Relaxed structures: I4/mmm In(110) on I4/mcm W5Si3(110)

3 cells of In(110) on 1 of W5Si3(110), with [001] along [001]; the film is strained by +4.3% and −3.3% in the plane and −1.0% along its normal. The learned potential PET-MAD placed the film on the substrate, for up to three pairs of terminations. DFT then relaxed up to 6 Å on each side of the interface, with the rest of the substrate held and the rest of the film rigid, and the same atoms of each slab alone.

The interface (In15Si12W20), relaxed in r2SCAN+rVV10:
47
Lattice="4.9253 0 0 2.4627 6.785 0 0 0 38.4" pbc="T T F"
Si 1.227 0.006 7.236
Si 3.688 0.001 7.241
W 4.926 2.028 8.347
Si 2.46 3.393 8.336
W 4.921 4.762 8.349
W 2.463 1.05 9.293
W 2.463 5.735 9.294
Si 4.926 1.096 10.679
W 3.695 3.393 10.723
W 6.156 3.393 10.725
Si 4.929 5.688 10.679
W 2.463 0.999 12.046
W 2.466 5.784 12.046
Si 2.463 3.393 12.963
W 4.925 2.029 13.075
W 4.925 4.756 13.075
Si 1.231 0 14.079
Si 3.694 0 14.079
W 2.458 2.02 15.09
W 2.46 4.758 15.082
Si 4.932 3.391 15.173
W 4.92 1.012 16.143
W 4.925 5.775 16.13
W 1.246 3.385 17.44
W 3.723 3.389 17.425
Si 2.468 1.095 17.48
Si 2.457 5.692 17.462
W 4.922 0.995 18.914
W 4.899 5.77 18.853
W 2.513 4.706 19.723
W 2.5 2.1 19.756
Si 4.947 3.402 19.779
In 5.906 6.361 21.453
In 0.937 0.969 21.84
In 2.779 3.557 22.336
In 3.227 1.079 24.223
In 5.403 3.416 24.255
In 3.236 5.787 24.294
In 0.811 1.17 26.579
In 3.274 3.432 26.579
In 5.736 5.694 26.579
In 3.273 1.164 28.878
In 5.736 3.426 28.878
In 3.273 5.688 28.878
In 0.809 1.167 31.212
In 3.272 3.429 31.212
In 5.735 5.69 31.212

The strained slab of I4/mmm In(110) alone (In15), relaxed in r2SCAN+rVV10:
15
Lattice="4.9253 0 0 2.4627 6.785 0 0 0 22.4" pbc="T T F"
In 0.832 1.199 6.567
In 3.295 3.461 6.567
In 5.757 5.723 6.567
In 3.296 1.198 8.901
In 5.759 3.459 8.901
In 3.296 5.721 8.901
In 0.835 1.199 11.2
In 3.298 3.461 11.2
In 5.76 5.722 11.2
In 3.297 1.193 13.499
In 5.76 3.455 13.499
In 3.297 5.717 13.499
In 0.833 1.196 15.833
In 3.296 3.458 15.833
In 5.759 5.719 15.833

The interface (In15Si12W20), relaxed in r2SCAN+rVV10:
47
Lattice="4.9253 0 0 2.4627 6.785 0 0 0 38.4" pbc="T T F"
Si 1.232 0.001 7.095
Si 2.467 3.392 8.042
W 4.955 2.014 8.15
W 4.89 4.77 8.151
W 2.559 1.022 9.034
W 2.37 5.763 9.035
Si 4.945 1.097 10.445
Si 4.91 5.69 10.444
W 1.239 3.382 10.456
W 3.691 3.404 10.46
W 2.462 1.002 11.786
W 2.466 5.783 11.787
Si 2.463 3.393 12.707
W 4.925 2.029 12.819
W 4.925 4.756 12.819
Si 1.231 0 13.823
Si 3.694 0 13.823
W 2.463 2.029 14.827
W 2.463 4.756 14.827
Si 4.933 3.394 14.936
W 4.927 1.006 15.869
W 4.924 5.784 15.872
Si 2.489 1.111 17.23
W 3.691 3.398 17.19
W 6.145 3.378 17.212
Si 2.439 5.677 17.206
W 4.974 1.009 18.593
W 4.878 5.756 18.588
W 2.438 4.731 19.51
W 2.47 2.035 19.563
Si 4.883 3.378 19.552
Si 6.17 6.746 20.551
In 3.739 6.466 21.493
In 1.629 3.775 22.062
In 4.14 2.098 22.191
In 4.888 5.07 24.198
In 4.93 0.225 24.407
In 2.455 2.593 24.684
In 2.427 0.326 26.728
In 4.89 2.587 26.728
In 2.427 4.849 26.728
In 4.89 0.32 29.028
In 2.427 2.582 29.028
In 4.889 4.843 29.028
In 2.426 0.323 31.361
In 4.888 2.584 31.361
In 2.426 4.846 31.361

The interface (In15Si12W20), relaxed in r2SCAN+rVV10:
47
Lattice="4.9253 0 0 2.4627 6.785 0 0 0 38.4" pbc="T T F"
Si 2.461 3.393 7.275
W 4.928 2.128 7.518
W 4.926 4.659 7.518
W 2.466 1.084 8.356
W 2.466 5.706 8.353
Si 4.925 1.072 9.736
W 1.244 3.391 9.722
W 3.686 3.394 9.72
Si 4.929 5.714 9.733
W 2.465 1.014 11.055
W 2.465 5.771 11.056
Si 2.462 3.392 12
W 4.926 2.033 12.095
W 4.926 4.754 12.094
Si 1.231 0 13.099
Si 3.694 0 13.099
W 2.463 2.029 14.103
W 2.463 4.756 14.103
Si 4.925 3.393 14.215
W 4.93 0.997 15.127
W 4.932 5.786 15.127
Si 2.475 1.106 16.491
W 3.696 3.398 16.47
W 6.152 3.387 16.499
Si 2.458 5.678 16.495
W 4.928 1.049 17.853
W 4.922 5.742 17.853
W 2.461 2.044 18.828
Si 4.867 3.396 18.848
W 2.469 4.751 18.841
Si 1.248 0.035 19.915
Si 6.172 6.772 19.908
In 1.46 3.361 21.34
In 3.912 5.155 21.996
In 3.948 1.531 22.067
In 1.427 1.056 24.086
In 6.342 5.613 24.067
In 3.856 3.36 24.47
In 3.837 1.081 26.542
In 1.374 3.343 26.542
In 3.837 5.604 26.542
In 1.374 1.075 28.841
In 3.837 3.337 28.841
In 6.299 5.599 28.841
In 3.835 1.078 31.175
In 1.373 3.34 31.175
In 3.835 5.601 31.175
